Relaxed structures: R-3m Bi2Se3(0001) on F-43m ZnSe(111)A

4 cells of Bi2Se3(0001) on 4 of ZnSe(111)A, with [2-1-10] along [10-1]; the film is strained by −3.8% and −3.8% in the plane and +3.6% along its normal. The learned potential PET-MAD placed the film on the substrate, for up to three pairs of terminations. DFT then relaxed up to 6 Å on each side of the interface, with the rest of the substrate held and the rest of the film rigid, and the same atoms of each slab alone.

The strained slab of R-3m Bi2Se3(0001) alone (24 Bi and 36 Se atoms), relaxed in r2SCAN+rVV10:
60
Lattice="7.9828 0 0 -3.9914 6.9133 0 0 0 40.96" pbc="T T F"
Se 3.981 0.004 6.791
Se 7.971 0.005 6.791
Se 1.986 3.462 6.792
Se 5.976 3.461 6.793
Bi 1.985 1.156 8.412
Bi 5.975 1.156 8.412
Bi -0.011 4.613 8.412
Bi 3.98 4.614 8.412
Se -0.014 2.305 10.41
Se 3.978 2.305 10.41
Se -2.01 5.761 10.412
Se 1.982 5.761 10.411
Bi 3.974 0 12.398
Bi 7.965 0 12.398
Bi 1.978 3.456 12.398
Bi 5.97 3.456 12.398
Se 1.978 1.151 14.033
Se 5.97 1.151 14.033
Se -0.018 4.608 14.033
Se 3.974 4.608 14.033
Se -0.018 2.303 16.843
Se 3.973 2.303 16.843
Se -2.014 5.76 16.843
Se 1.977 5.76 16.843
Bi 3.973 0 18.479
Bi 7.965 0 18.479
Bi 1.978 3.456 18.479
Bi 5.969 3.456 18.479
Se 1.978 1.151 20.483
Se 5.969 1.151 20.483
Se -0.018 4.607 20.483
Se 3.974 4.607 20.483
Bi -0.017 2.304 22.485
Bi 3.974 2.304 22.485
Bi -2.013 5.761 22.485
Bi 1.978 5.761 22.485
Se 1.978 3.456 24.121
Se 5.97 3.456 24.121
Se -0.018 6.912 24.121
Se 3.974 6.912 24.121
Se 1.977 1.151 26.931
Se 5.969 1.151 26.931
Se -0.018 4.608 26.931
Se 3.973 4.608 26.931
Bi -0.018 2.304 28.566
Bi 3.973 2.304 28.566
Bi -2.014 5.761 28.566
Bi 1.978 5.761 28.566
Se 3.974 0.004 30.552
Se 7.965 0.004 30.552
Se 1.978 3.461 30.552
Se 5.969 3.461 30.552
Bi 1.976 1.16 32.548
Bi 5.968 1.16 32.548
Bi -0.02 4.617 32.548
Bi 3.972 4.617 32.548
Se -0.019 2.313 34.169
Se 3.972 2.313 34.169
Se -2.015 5.769 34.169
Se 1.976 5.769 34.169

The interface (24 Bi, 64 Se and 28 Zn atoms), relaxed in r2SCAN+rVV10:
116
Lattice="7.9828 0 0 -3.9914 6.9133 0 0 0 64" pbc="T T F"
Se 3.997 2.266 6.581
Se -1.95 5.787 6.588
Se 1.966 5.786 6.583
Zn 4 0.006 7.561
Zn 2.423 3.704 7.609
Zn 5.571 3.703 7.61
Zn 3.998 6.431 7.609
Se 0.004 0.018 9.984
Se 3.994 0.002 10.01
Se 1.983 3.449 9.983
Se -1.98 3.45 9.987
Zn 2.017 1.144 10.807
Zn 5.972 1.144 10.806
Zn 0.002 4.631 10.806
Zn 3.991 4.611 10.816
Se 1.996 1.152 13.253
Se 5.987 1.152 13.253
Se 0 4.609 13.253
Se 3.991 4.609 13.253
Zn 0 2.304 14.068
Zn 3.991 2.304 14.068
Zn -1.996 5.761 14.068
Zn 1.996 5.761 14.068
Se 0 2.304 16.512
Se 3.991 2.304 16.512
Se -1.996 5.761 16.512
Se 1.996 5.761 16.512
Zn 0 0 17.327
Zn 3.991 0 17.327
Zn -1.996 3.457 17.327
Zn 1.996 3.457 17.327
Se 0 0 19.771
Se 3.991 0 19.771
Se -1.996 3.457 19.771
Se 1.996 3.457 19.771
Zn 1.996 1.152 20.586
Zn 5.987 1.152 20.586
Zn 0 4.609 20.586
Zn 3.991 4.609 20.586
Se 1.996 1.152 23.03
Se 5.987 1.152 23.03
Se 0 4.609 23.03
Se 3.991 4.609 23.03
Zn -0.002 2.288 23.794
Zn -2.015 5.772 23.816
Zn 2.009 5.77 23.794
Zn 4.009 2.294 23.944
Se 0.042 2.279 26.21
Se 2.034 5.726 26.21
Se -2.205 5.878 26.252
Se 4.161 2.202 26.462
Zn 2.11 3.383 26.898
Zn -1.811 3.598 27.075
Zn -0.033 6.675 27.076
Zn 7.814 0.09 27.324
Se -0.411 4.838 28.846
Se 1.578 3.675 29.295
Se 6.868 0.622 29.557
Se 2.732 0.749 30.215
Se 4.696 4.13 30.214
Bi 0.565 1.945 31.524
Bi 2.578 5.413 31.518
Bi 4.632 1.904 31.84
Bi -1.178 5.261 31.76
Se 2.569 3.1 33.473
Se -3.505 6.606 33.471
Se -1.455 3.123 33.84
Se 0.536 6.571 33.842
Bi 2.534 0.815 35.705
Bi 6.525 0.815 35.705
Bi 0.538 4.272 35.705
Bi 4.529 4.272 35.705
Se 0.538 1.967 37.341
Se 4.529 1.967 37.341
Se -1.458 5.424 37.341
Se 2.533 5.424 37.341
Se -1.459 3.119 40.151
Se 2.533 3.119 40.151
Se -3.455 6.576 40.151
Se 0.537 6.576 40.151
Bi 2.533 0.815 41.786
Bi 6.524 0.815 41.786
Bi 0.537 4.272 41.786
Bi 4.529 4.272 41.786
Se 0.538 1.966 43.79
Se 4.529 1.966 43.79
Se -1.458 5.423 43.79
Se 2.533 5.423 43.79
Bi -1.458 3.12 45.792
Bi 2.534 3.12 45.792
Bi -3.454 6.577 45.792
Bi 0.538 6.577 45.792
Se 2.533 0.815 47.428
Se 6.525 0.815 47.428
Se 0.538 4.271 47.428
Se 4.529 4.271 47.428
Se 0.537 1.967 50.238
Se 4.528 1.967 50.238
Se -1.459 5.424 50.238
Se 2.533 5.424 50.238
Bi -1.459 3.12 51.873
Bi 2.533 3.12 51.873
Bi -3.454 6.577 51.873
Bi 0.537 6.577 51.873
Se 2.533 0.82 53.86
Se 6.524 0.82 53.86
Se 0.537 4.277 53.86
Se 4.529 4.277 53.86
Bi 0.536 1.976 55.856
Bi 4.527 1.976 55.856
Bi -1.46 5.432 55.856
Bi 2.531 5.432 55.856
Se -1.46 3.128 57.477
Se 2.532 3.128 57.477
Se -3.456 6.585 57.477
Se 0.536 6.585 57.477
